Relaxed surfaces of In3Al5O12 (Ia-3d)

Miller indices refer to the conventional cell with roughly a = 12.0 Å. A slab's termination, or an adsorbate's site, needn't be the most stable one. Unless it was free, the lattice is the bulk crystal's, which may come from another functional.

A (110) slab (20 Al, 12 In and 48 O atoms), relaxed in r2SCAN with the first 32 atoms held:
80
Lattice="10.248 0 0 -3.416 9.6619 0 0 0 22.7074" pbc="T T F"
O 9.064 0.081 9.859
O 2.892 9.58 9.859
In 7.686 1.812 10.308
Al 0.854 3.019 10.308
O -0.844 3.464 10.34
O 2.552 6.197 10.34
Al 0.854 6.643 10.308
In 4.27 7.85 10.308
O 3.94 1.253 10.536
O -2.232 8.408 10.536
O 1.184 1.335 10.677
O 0.524 8.327 10.677
O 6.964 3.774 11.158
O 4.992 5.888 11.158
Al 0 0 11.354
Al 5.124 0 11.354
Al -1.708 4.831 11.354
Al 3.416 4.831 11.354
O 1.84 3.774 11.55
O -0.132 5.888 11.55
O 6.308 1.335 12.03
O 5.648 8.327 12.03
O 9.064 1.253 12.171
O 2.892 8.408 12.171
In 2.562 1.812 12.4
Al 5.978 3.019 12.4
O 4.28 3.464 12.367
O 7.676 6.197 12.367
Al 5.978 6.643 12.4
In -0.854 7.85 12.4
O 3.94 0.081 12.848
O -2.232 9.58 12.848
O 3.667 6.109 7.202
Al 4.622 7.46 7.449
O 1.822 8.663 7.406
O 4.424 9.209 7.439
O 7.044 4.659 7.575
O 0.517 0.424 7.688
O -1.622 7.504 7.811
Al 6.204 0.236 8.103
O 3.189 1.081 8.069
In -0.026 8.602 8.074
Al 9.154 0.598 8.16
O 8.535 2.209 8.291
O 5.823 1.93 8.407
In -1.341 4.388 8.351
In 2.429 5.042 8.386
Al 1.589 1.283 8.669
O 1.468 3.093 8.673
O 5.779 7.162 8.745
O 0.47 5.73 8.752
Al 4.25 2.116 9.099
Al 7.637 7.364 9.213
In 5.971 4.844 9.283
O 4.017 3.932 9.471
O 7.948 5.723 9.852
O 2.824 5.723 12.855
O -1.107 3.932 13.237
In 0.847 4.844 13.425
Al 2.513 7.364 13.495
Al 9.374 2.116 13.609
Al 6.713 1.283 14.039
O 6.592 3.093 14.035
O 5.594 5.73 13.956
O 0.655 7.162 13.962
O 0.699 1.93 14.3
In 7.553 5.042 14.322
O 3.411 2.209 14.417
In 3.783 4.388 14.356
Al 4.03 0.598 14.548
Al 1.08 0.236 14.604
O 8.313 1.081 14.638
In 5.098 8.602 14.634
O 3.502 7.504 14.896
O 5.641 0.424 15.02
O 1.92 4.659 15.132
Al -0.502 7.46 15.258
O 6.946 8.663 15.302
O -0.7 9.209 15.268
O -1.457 6.109 15.505

A (110) slab with OH added as an adsorbate (20 Al, 1 H, 12 In and 49 O atoms, net moment 1 μB), relaxed in r2SCAN with the first 46 atoms held:
82
Lattice="10.248 0 0 -3.416 9.6619 0 0 0 22.7074" pbc="T T F"
O 3.667 6.109 5.952
Al 4.622 7.46 6.199
O 1.822 8.663 6.156
O 4.424 9.209 6.189
O 7.044 4.659 6.325
O 0.517 0.424 6.438
O -1.622 7.504 6.561
O 3.189 1.081 6.819
In -0.026 8.602 6.824
Al 6.204 0.236 6.853
Al 9.154 0.598 6.91
O 8.535 2.209 7.041
In -1.341 4.388 7.101
In 2.429 5.042 7.136
O 5.823 1.93 7.157
Al 1.589 1.283 7.419
O 1.468 3.093 7.423
O 0.47 5.73 7.502
O 5.779 7.162 7.495
Al 4.25 2.116 7.849
In 5.971 4.844 8.033
Al 7.637 7.364 7.963
O 4.017 3.932 8.221
O 9.064 0.081 8.609
O 7.948 5.723 8.602
O 2.892 9.58 8.609
In 7.686 1.812 9.058
Al 0.854 3.019 9.058
O -0.844 3.464 9.09
O 2.552 6.197 9.09
Al 0.854 6.643 9.058
In 4.27 7.85 9.058
O 3.94 1.253 9.286
O -2.232 8.408 9.286
O 1.184 1.335 9.427
O 0.524 8.327 9.427
O 6.964 3.774 9.908
O 4.992 5.888 9.908
Al 0 0 10.104
Al 5.124 0 10.104
Al -1.708 4.831 10.104
Al 3.416 4.831 10.104
O 1.84 3.774 10.3
O -0.132 5.888 10.3
O 6.308 1.335 10.78
O 5.648 8.327 10.78
O 9.194 1.397 10.709
O 2.796 8.367 10.852
Al 5.89 3.06 11.035
O 4.27 3.561 10.999
In -0.917 7.932 10.957
In 2.688 1.8 11.057
O 7.7 6.117 11.223
Al 5.986 6.627 11.194
O 3.899 0.119 11.572
O -2.25 9.354 11.618
O 2.84 5.69 11.682
O -1.045 3.909 11.979
In 0.793 4.978 12.107
Al -0.747 2.116 12.231
Al 2.497 7.394 12.235
O 0.709 7.145 12.59
Al 6.726 1.38 12.708
O 6.507 3.171 12.694
O 0.876 1.866 12.836
O 5.592 5.747 12.755
O 3.592 2.296 13.137
In 3.946 4.385 13.061
In 7.603 5.037 13.108
O 8.353 1.169 13.222
Al 1.145 0.146 13.335
Al 4.055 0.601 13.303
O 3.499 7.501 13.643
In 5.046 8.693 13.559
O 5.711 0.416 13.657
O 1.933 4.423 13.869
O -0.665 9.218 13.943
O -1.369 6.173 14.089
Al -0.192 7.431 14.19
O 6.857 8.876 14.236
H 1.86 7.58 15.268
O 0.957 7.306 15.446

A (110) slab with OH added as an adsorbate (20 Al, 1 H, 12 In and 49 O atoms, net moment 1 μB), relaxed in r2SCAN with the first 46 atoms held:
82
Lattice="10.248 0 0 -3.416 9.6619 0 0 0 22.7074" pbc="T T F"
O 3.667 6.109 5.952
Al 4.622 7.46 6.199
O 1.822 8.663 6.156
O 4.424 9.209 6.189
O 7.044 4.659 6.325
O 0.517 0.424 6.438
O -1.622 7.504 6.561
O 3.189 1.081 6.819
In -0.026 8.602 6.824
Al 6.204 0.236 6.853
Al 9.154 0.598 6.91
O 8.535 2.209 7.041
In -1.341 4.388 7.101
In 2.429 5.042 7.136
O 5.823 1.93 7.157
Al 1.589 1.283 7.419
O 1.468 3.093 7.423
O 0.47 5.73 7.502
O 5.779 7.162 7.495
Al 4.25 2.116 7.849
In 5.971 4.844 8.033
Al 7.637 7.364 7.963
O 4.017 3.932 8.221
O 9.064 0.081 8.609
O 7.948 5.723 8.602
O 2.892 9.58 8.609
In 7.686 1.812 9.058
Al 0.854 3.019 9.058
O -0.844 3.464 9.09
O 2.552 6.197 9.09
Al 0.854 6.643 9.058
In 4.27 7.85 9.058
O 3.94 1.253 9.286
O -2.232 8.408 9.286
O 1.184 1.335 9.427
O 0.524 8.327 9.427
O 6.964 3.774 9.908
O 4.992 5.888 9.908
Al 0 0 10.104
Al 5.124 0 10.104
Al -1.708 4.831 10.104
Al 3.416 4.831 10.104
O 1.84 3.774 10.3
O -0.132 5.888 10.3
O 6.308 1.335 10.78
O 5.648 8.327 10.78
O 9.191 1.396 10.712
O 2.786 8.364 10.858
Al 5.89 3.06 11.036
O 4.267 3.554 11
In -0.925 7.936 10.95
In 2.691 1.807 11.061
O 7.704 6.122 11.221
Al 5.983 6.632 11.199
O 3.887 0.116 11.565
O -2.265 9.343 11.631
O 2.838 5.688 11.692
O -1.028 3.908 11.971
In 0.79 5.004 12.113
Al -0.727 2.121 12.226
Al 2.524 7.409 12.265
Al 6.758 1.36 12.674
O 6.524 3.148 12.687
O 5.611 5.708 12.74
O 0.746 7.145 12.663
O 0.905 1.881 12.821
In 3.961 4.376 13.057
In 7.608 5.011 13.093
O 8.379 1.184 13.234
O 3.631 2.286 13.16
Al 1.161 0.16 13.341
Al 4.085 0.584 13.296
O 5.751 0.36 13.597
O 3.59 7.451 13.625
In 5.055 8.726 13.655
O 1.956 4.479 13.88
O -0.654 9.226 13.937
O -1.338 6.124 14.065
Al -0.228 7.445 14.222
O 6.88 8.928 14.291
O 0.735 7.505 15.625
H 1.088 6.717 16.031

A (310) slab (60 Al, 36 In and 144 O atoms), relaxed in r2SCAN with the first 101 atoms held:
240
Lattice="11.8337 0 0 -5.9168 18.7107 0 0 0 26.8335" pbc="T T F"
O 7.102 0.518 11.318
In 2.958 3.274 11.328
Al 8.875 3.274 11.328
O -1.773 8.877 11.278
In 0 17.307 11.328
Al 5.917 17.307 11.328
O 3.298 11.951 11.412
O 5.3 2.859 11.499
O 2.341 16.921 11.557
O 0.617 3.504 11.714
O 7.69 10.048 11.668
Al 2.958 0 11.795
Al 8.875 0 11.795
O 2.618 5.589 11.789
O 0.34 7.478 11.82
Al 0 9.355 11.795
Al 5.917 9.355 11.795
O -0.34 11.233 11.771
O -2.618 13.122 11.802
O 4.144 8.662 11.923
O -0.617 15.207 11.877
O 9.492 1.79 12.034
O 6.534 15.852 12.092
O 8.535 6.759 12.179
In 0 1.403 12.263
Al 5.917 1.403 12.263
O 1.773 9.833 12.313
In -2.958 15.436 12.263
Al 2.958 15.436 12.263
O 4.732 18.193 12.273
O 4.732 0.127 12.488
O 5.577 13.481 12.52
O 2.341 1.575 12.679
Al -1.479 12.162 12.731
In 1.479 12.162 12.731
Al 4.438 12.162 12.731
In 7.396 12.162 12.731
O 8.258 4.038 12.783
O 5.577 10.843 12.942
O -1.185 5.486 12.974
O 1.773 14.491 13.149
Al 0 4.21 13.199
In 5.917 4.21 13.199
O 4.732 6.131 13.189
Al 2.958 8.888 13.199
In 8.875 8.888 13.199
O -3.298 17.565 13.283
O 3.575 3.823 13.428
O 6.534 8.472 13.37
O 4.144 15.661 13.539
O -0.617 9.117 13.585
O 0.34 16.846 13.642
O 8.535 0.025 13.673
O 6.534 2.109 13.748
Al 2.958 5.613 13.666
Al 8.875 5.613 13.666
O -2.618 11.202 13.66
O -0.34 13.091 13.691
Al 0 14.969 13.666
Al 5.917 14.969 13.666
O -4.144 14.276 13.794
O 2.341 7.403 13.905
O -0.617 2.754 13.963
Al 2.958 2.339 14.134
In 8.875 2.339 14.134
O 1.185 5.096 14.144
In 0 7.016 14.134
Al 5.917 7.016 14.134
O 3.298 12.373 14.05
O -1.773 15.446 14.184
O 0.34 0.384 14.391
O 7.102 5.741 14.359
O 9.492 7.188 14.55
Al -4.438 17.775 14.602
In -1.479 17.775 14.602
Al 1.479 17.775 14.602
In 4.438 17.775 14.602
O 3.575 9.652 14.654
O 1.185 11.099 14.845
O 6.257 16.456 14.813
O 4.144 1.393 15.02
Al 0 9.823 15.07
In 5.917 9.823 15.07
O 7.102 11.744 15.06
Al -2.958 14.501 15.07
In 2.958 14.501 15.07
O 9.215 4.467 15.154
O 5.3 14.085 15.241
O 8.258 9.437 15.299
O 1.773 2.564 15.41
Al 0 1.871 15.538
Al 5.917 1.871 15.538
O 5.577 3.748 15.513
O 3.298 5.638 15.544
Al -2.958 11.226 15.538
Al 2.958 11.226 15.538
O 0.617 14.73 15.456
O 2.618 16.815 15.531
O 5.3 7.723 15.619
O 0.34 18.704 15.562
O 10.06 1.178 15.665
O 9.48 5.749 7.203
O 7.153 7.383 7.46
Al 6.105 5.995 7.574
O 4.525 6.527 7.588
O 1.296 7.865 7.566
O 2.15 5.377 7.724
In -0.03 5.793 7.762
O -0.803 10.426 7.755
In -2.877 10.652 7.777
O 3.164 2.126 7.868
O 6.888 11.005 7.869
O 11.679 0.31 7.971
Al 2.907 7.141 8.016
O 8.973 1.881 8.11
Al 8.898 7.178 8.136
O -0.661 3.849 8.208
In 8.991 4.016 8.328
O 6.735 4.593 8.276
Al 0.046 8.86 8.293
O 3.921 8.909 8.337
Al 2.873 3.847 8.396
O -1.206 7.662 8.405
O -2.893 18.121 8.417
In 5.997 8.891 8.544
Al 10.371 1.017 8.832
In 1.51 1.071 8.83
O 5.588 2.154 8.81
Al 4.279 0.909 8.882
O 8.402 8.975 8.908
O 2.217 11.579 9.022
In 7.29 1.061 9.182
O 4.685 12.967 9.214
Al 6.026 11.796 9.255
Al -2.795 16.729 9.384
O -0.314 18.333 9.353
O 1.655 3.295 9.545
In 0.117 11.632 9.482
O -1.058 13.476 9.468
O 4.131 4.385 9.636
O 1.022 15.782 9.551
In 3.004 16.497 9.601
O 8.596 6.363 9.668
O -2.544 11.414 9.718
O -3.224 15.044 9.683
Al 5.898 3.675 9.778
O 3.272 18.591 9.774
O 0.258 5.664 9.942
O 2.723 7.3 9.867
O 0.6 9.511 9.903
O 5.165 16.439 9.917
Al -0.089 3.653 9.952
In 2.981 9.773 10.002
Al 2.978 12.912 9.99
Al -2.817 13.261 9.987
O -0.526 1.841 10.115
O 7.651 3.089 10.13
O 5.495 10.368 10.171
O 7.156 12.894 10.157
Al 0.122 14.505 10.335
O 3.294 1.171 10.377
Al -2.953 9.808 10.396
In 5.687 14.473 10.421
O 10.059 4.257 10.547
O 6.224 7.855 10.581
O 1.228 13.206 10.722
Al 1.471 6.521 10.836
O 3.465 14.591 10.778
In -1.491 6.421 10.927
In 4.412 6.441 10.9
Al 7.375 6.523 10.87
O 6.191 5.248 11.048
O -2.334 17.076 11.021
O -4.7 18.497 11.117
O -2.384 12.968 15.697
O 0.711 8.31 15.797
In 0.001 12.685 15.803
O 7.641 2.28 15.947
In 3.017 7.746 15.876
O -3.3 17.891 15.868
Al 5.933 12.632 16
Al 8.911 7.868 16.066
O -1.132 10.758 16.083
In 1.461 4.523 16.419
In 7.403 4.56 16.388
O 4.832 11.279 16.351
O -0.591 5.893 16.489
O 2.428 12.953 16.475
O -0.23 3.321 16.643
Al 10.272 4.39 16.582
Al 4.411 4.593 16.578
O -3.548 15.13 16.664
O 7.753 6.823 16.836
O -1.272 16.55 16.787
In 5.89 15.525 16.869
Al 8.889 1.691 17.019
Al 0.058 15.461 16.985
In 3.139 1.517 17.083
O 4.763 17.44 17.062
O 0.844 1.008 17.191
Al 6.069 7.249 17.206
Al -0.02 7.408 17.244
O -1.625 8.245 17.184
O 2.53 10.38 17.161
O 5.352 1.687 17.336
Al -2.944 16.998 17.341
Al 2.869 17.079 17.334
O 3.167 3.666 17.408
O 5.601 5.565 17.446
O -3.468 11.241 17.418
O -0.631 13.864 17.468
O 3.565 15.247 17.519
O 9.087 3.489 17.594
O 6.388 13.417 17.62
Al -5.653 18.24 17.675
In -0.081 18.432 17.71
O 8.437 0.132 17.755
O 1.519 6.503 17.822
O 3.81 7.874 17.813
O 6.293 8.956 17.804
In -2.887 13.372 17.8
O 1.137 16.612 17.801
Al 2.731 13.742 18.126
O -4.677 16.875 18.089
O -2.263 18.424 18.238
In 4.379 9.919 18.267
In -1.537 10.032 18.287
O 0.598 8.687 18.491
Al 7.451 10.123 18.565
Al 1.481 10.248 18.577
Al 2.252 7.84 18.703
O 0.118 11.327 18.749
Al 5.498 12.566 18.837
O 3.866 12.728 18.988
Al -0.214 13.088 19.04
O 1.339 13.815 19.146
O 6.065 11.033 19.262
O 8.766 9.569 19.496
O 2.723 9.402 19.584
O -1.906 13.099 19.55

A (211) slab (60 Al, 36 In and 144 O atoms), relaxed in r2SCAN with the first 100 atoms held:
240
Lattice="10.2483 0 0 0 16.7353 0 0 0 28.76" pbc="T T F"
O 9.777 10.861 11.424
O 4.653 14.242 11.424
O 5.968 0.677 11.529
O 0.844 7.691 11.529
O 6.7 12.356 11.732
O 1.576 12.747 11.732
O 9.064 3.366 11.928
O 3.94 5.001 11.928
O 6.308 3.507 12.009
O 1.184 4.86 12.009
O 2.179 9.862 12.001
O 4.26 11.538 12.041
O 9.384 13.565 12.041
O 7.303 15.241 12.001
O 8.408 0.818 12.392
O 3.284 7.55 12.392
In 2.562 3.138 12.486
In 7.686 5.23 12.486
Al 2.562 11.506 12.486
Al 7.686 13.597 12.486
O 3.284 1.014 12.731
O 8.408 7.354 12.731
O 7.696 10.058 12.896
O 2.572 15.045 12.896
Al 1.708 0 13.09
Al 6.832 0 13.09
Al 9.394 2.092 13.09
Al 4.27 6.276 13.09
Al 1.708 8.368 13.09
Al 6.832 8.368 13.09
Al 9.394 10.46 13.09
Al 4.27 14.643 13.09
O 0.844 1.69 13.285
O 5.968 6.677 13.285
O 5.256 9.381 13.449
O 0.132 15.722 13.449
Al 5.978 3.138 13.694
Al 0.854 5.23 13.694
In 5.978 11.506 13.694
In 0.854 13.597 13.694
O 0.132 9.185 13.788
O 5.256 15.918 13.788
O 4.28 3.17 14.139
O 9.404 5.197 14.139
O 6.361 1.494 14.179
O 1.237 6.873 14.179
O 2.232 11.875 14.171
O 7.356 13.228 14.171
O 9.724 11.734 14.252
O 4.6 13.369 14.252
O 1.84 3.988 14.448
O 6.964 4.38 14.448
O 2.572 9.044 14.651
O 7.696 16.059 14.651
O 9.012 2.494 14.756
O 3.887 5.874 14.756
O 2.179 0.196 14.929
In 4.27 1.046 14.902
In 9.394 7.322 14.902
O 7.303 8.172 14.929
Al 4.27 9.414 14.902
Al 9.394 15.689 14.902
O 4.6 11.057 15.424
O 9.724 14.046 15.424
In 0.854 2.092 15.506
Al 3.416 4.184 15.506
Al 8.54 4.184 15.506
In 5.978 6.276 15.506
In 0.854 10.46 15.506
Al 3.416 12.551 15.506
Al 8.54 12.551 15.506
In 5.978 14.643 15.506
O 7.356 11.057 15.587
O 2.232 14.046 15.587
O 9.777 0.196 16.083
In 7.686 1.046 16.109
In 2.562 7.322 16.109
O 4.653 8.172 16.083
Al 7.686 9.414 16.109
Al 2.562 15.689 16.109
O 2.945 2.494 16.255
O 8.069 5.874 16.255
O 9.384 9.044 16.36
O 4.26 16.059 16.36
O 10.117 3.988 16.563
O 4.992 4.38 16.563
O 5.595 1.494 16.832
O 0.471 6.873 16.832
O 2.232 11.734 16.759
O 9.724 11.875 16.84
O 4.6 13.228 16.84
O 7.356 13.369 16.759
O 7.676 3.17 16.872
O 2.552 5.197 16.872
O 1.576 9.185 17.223
O 6.7 15.918 17.223
Al 5.978 3.138 17.317
Al 0.854 5.23 17.317
In 5.978 11.506 17.317
In 0.854 13.597 17.317
O 9.324 1.913 6.993
O 4.2 6.455 6.993
O 5.968 3.836 7.057
O 0.844 4.531 7.057
O 3.306 12.128 7.259
O 8.43 12.975 7.259
Al 9.961 3.348 7.523
Al 4.837 5.02 7.523
O 4.587 9.144 7.514
O 9.711 15.959 7.514
In 9.289 11.267 7.855
In 4.165 13.836 7.855
Al 8.785 0.605 8.02
Al 3.66 7.762 8.02
O 10.033 9.382 8.048
O 4.909 15.721 8.048
O 4.321 1.724 8.144
Al 5.982 2.375 8.085
Al 0.858 5.993 8.085
O 9.446 6.644 8.144
O 7.492 9.825 8.189
O 2.368 15.278 8.189
Al 5.769 10.031 8.265
Al 0.644 15.072 8.265
Al 3.476 0.098 8.444
Al 8.6 8.27 8.444
O 7.103 1.047 8.464
O 1.979 7.321 8.464
O 1.907 1.138 8.669
O 7.031 7.23 8.669
Al 2.614 11.586 8.784
Al 7.738 13.517 8.784
In 2.767 3.072 9.05
In 7.891 5.296 9.05
O 9.3 3.726 9.123
O 4.176 4.642 9.123
O 0.85 11.712 9.166
O 5.974 13.391 9.166
O 6.483 3.349 9.541
O 1.359 5.019 9.541
O 2.833 9.973 9.488
O 7.958 15.13 9.488
O 8.561 12.228 9.748
O 3.437 12.875 9.748
O 9.379 0.848 9.782
O 4.255 7.52 9.782
O 5.552 10.823 9.823
O 0.428 14.28 9.823
In 0.839 9.521 10.007
In 5.963 15.581 10.007
Al 0.854 1.091 10.081
Al 5.979 7.276 10.081
O 8.891 8.609 10.219
O 3.767 16.494 10.219
In 7.658 2.024 10.668
O 1.211 2.698 10.659
Al 0.07 4.204 10.699
Al 5.194 4.164 10.699
O 6.335 5.669 10.659
In 2.533 6.344 10.668
In 7.607 10.491 10.716
Al 5.097 12.55 10.658
Al 10.221 12.553 10.658
In 2.482 14.612 10.716
O 3.992 2.683 10.823
O 9.117 5.685 10.823
O 6.274 8.582 11.225
In 4.18 9.423 11.195
In 9.304 15.68 11.195
O 1.15 16.521 11.225
Al 4.28 1.019 11.312
Al 9.404 7.348 11.312
O 6.686 9.359 17.575
O 1.562 15.744 17.575
O 0.885 1.733 17.729
O 6.01 6.635 17.729
Al 10.229 0.135 17.917
Al 2.596 2.093 17.923
Al 7.721 6.275 17.923
Al 5.105 8.233 17.917
Al 0.007 8.392 17.921
Al 2.628 10.46 17.904
Al 7.752 14.643 17.904
Al 5.131 16.711 17.921
O 4.285 9.914 18.126
O 9.409 15.189 18.126
O 8.636 1.066 18.319
O 3.512 7.302 18.319
O 3.557 0.743 18.531
In 9.215 3.277 18.543
In 4.09 5.091 18.543
O 8.681 7.625 18.531
Al 9.321 11.54 18.517
Al 4.196 13.563 18.517
O 5.703 3.654 18.969
O 0.578 4.714 18.969
O 7.641 11.519 18.974
O 2.517 13.584 18.974
O 3.035 3.252 19.143
O 8.159 5.116 19.143
O 9.762 9.926 19.062
O 4.638 15.177 19.062
O 5.139 12.279 19.198
O 0.015 12.824 19.198
O 2.396 11.077 19.541
O 7.52 14.026 19.541
O 6.02 0.53 19.564
O 0.896 7.838 19.564
In 7.599 9.402 19.651
In 2.475 15.701 19.651
O 0.488 0.141 19.823
O 5.612 8.226 19.823
Al 7.728 1.034 19.875
Al 2.604 7.333 19.875
In 4.308 1.912 20.335
O 8.019 2.721 20.263
O 2.895 5.647 20.263
In 9.432 6.456 20.335
In 4.421 10.146 20.294
Al 6.557 12.423 20.3
Al 1.433 12.68 20.3
In 9.545 14.957 20.294
Al 6.578 3.813 20.557
Al 1.453 4.555 20.557
In 1.091 9.765 20.686
In 6.216 15.338 20.686
Al 1.304 1.293 20.855
Al 6.428 7.074 20.855
O 2.986 8.741 20.91
O 6.294 10.698 20.943
O 1.169 14.405 20.943
O 8.111 16.362 20.91
O 2.837 0.524 21.113
O 1.109 2.917 21.091
O 6.233 5.45 21.091
O 7.961 7.843 21.113
O 5.608 2.738 21.55
O 0.484 5.63 21.55
O 0.86 11.553 21.557
O 5.984 13.55 21.557
